Relaxed structures from a DFT study of the aqueous oxidation of the Si-Si bond of SiH2(OH)-SiH2OH (a cluster model of silicon) by peracetic acid; 3 further explicit waters

They can include metastable forms and fragments. Learned potentials proposed many of the starting structures.

The reactants' complex (2 C, 16 H, 8 O and 2 Si atoms, singlet), relaxed in B3LYP-D4 in a continuum of water:
28
pbc="F F F"
O 0.437 -1.951 -0.355
Si -1.09 -2.018 -1.033
Si -2.591 -0.75 0.275
O -1.815 0.595 0.891
O 1.971 0.173 -0.517
O 1.676 0.747 -1.791
C 0.651 1.635 -1.765
C 0.431 2.218 -3.126
O 0.009 1.885 -0.767
O -0.038 0.169 3.027
O 2.029 1.645 1.903
O 0.632 -2.33 2.235
H 0.51 -2.157 0.631
H -1.548 -3.428 -1.161
H -0.941 -1.444 -2.394
H -3.064 -1.502 1.464
H -3.782 -0.352 -0.526
H -1.181 1.066 0.309
H 1.378 -0.649 -0.487
H 1.231 1.95 -3.826
H 0.355 3.311 -3.028
H -0.533 1.839 -3.5
H 0.727 0.706 2.712
H -0.737 0.354 2.363
H 2.021 1.225 1.018
H 2.909 1.45 2.262
H -0.021 -2.951 2.592
H 0.374 -1.437 2.595

The products' complex (2 C, 16 H, 8 O and 2 Si atoms, singlet), relaxed in B3LYP-D4 in a continuum of water:
28
pbc="F F F"
O -1.732 -0.192 -0.103
Si -1.895 0.33 1.45
Si 0.982 1.403 2.208
O 1.254 2.209 0.798
O -0.439 0.585 2.16
O -0.86 -2.594 -0.701
C 0.439 -2.811 -0.602
C 0.828 -4.243 -0.819
O 1.246 -1.917 -0.35
O -1.005 1.501 -1.957
O 1.552 0.621 -1.337
O -0.789 3.75 -0.345
H -1.115 -1.64 -0.493
H -2.565 -0.755 2.191
H -2.668 1.592 1.469
H 2.05 0.413 2.461
H 0.913 2.432 3.265
H 1.438 1.658 -0.013
H -1.497 0.471 -0.832
H 0.338 -4.872 -0.06
H 0.465 -4.576 -1.804
H 1.916 -4.361 -0.759
H -0.058 1.237 -1.941
H -1.015 2.363 -1.476
H 2.387 0.613 -1.829
H 1.419 -0.3 -1.008
H -0.061 3.306 0.145
H -1.528 3.777 0.281

An intermediate (2 C, 16 H, 8 O and 2 Si atoms, singlet), relaxed in B3LYP-D4 in a continuum of water:
28
pbc="F F F"
O 2.259 -1.59 -0.278
Si 0.652 -1.194 -0.984
Si -0.535 -2.631 0.493
O -0.812 -1.748 1.919
O -1.127 -0.767 -1.484
O -1.153 0.288 -2.483
C -1.586 1.462 -2.017
C -1.597 2.51 -3.091
O -1.935 1.649 -0.861
O -0.294 2.356 1.284
O 2.865 -0.216 1.873
O 0.53 0.346 2.649
H 2.506 -2.527 -0.28
H 0.963 -1.69 -2.355
H 0.909 0.247 -0.723
H 0.278 -3.827 0.867
H -1.855 -3.152 0.042
H -1.251 -2.198 2.659
H -0.81 2.981 1.816
H -1.267 2.116 -4.06
H -0.936 3.332 -2.776
H -2.619 2.911 -3.176
H 0.189 1.146 2.102
H -0.883 2.096 0.542
H 1.512 0.136 2.357
H 2.698 -0.795 1.063
H -0.025 -0.462 2.391
H 3.327 -0.779 2.513

A reactant or product on its own (6 H, 3 O and 2 Si atoms, singlet), relaxed in B3LYP-D4 in a continuum of water:
11
pbc="F F F"
O -1.228 1.923 0.008
Si -0.997 0.683 1.07
O 0.298 -0.234 0.656
Si 1.003 -1.266 -0.405
O 0.58 -0.93 -1.963
H -0.587 2.651 -0.018
H -2.236 -0.116 0.99
H -0.733 1.196 2.43
H 0.511 -2.636 -0.165
H 2.463 -1.142 -0.215
H 0.927 -0.13 -2.388
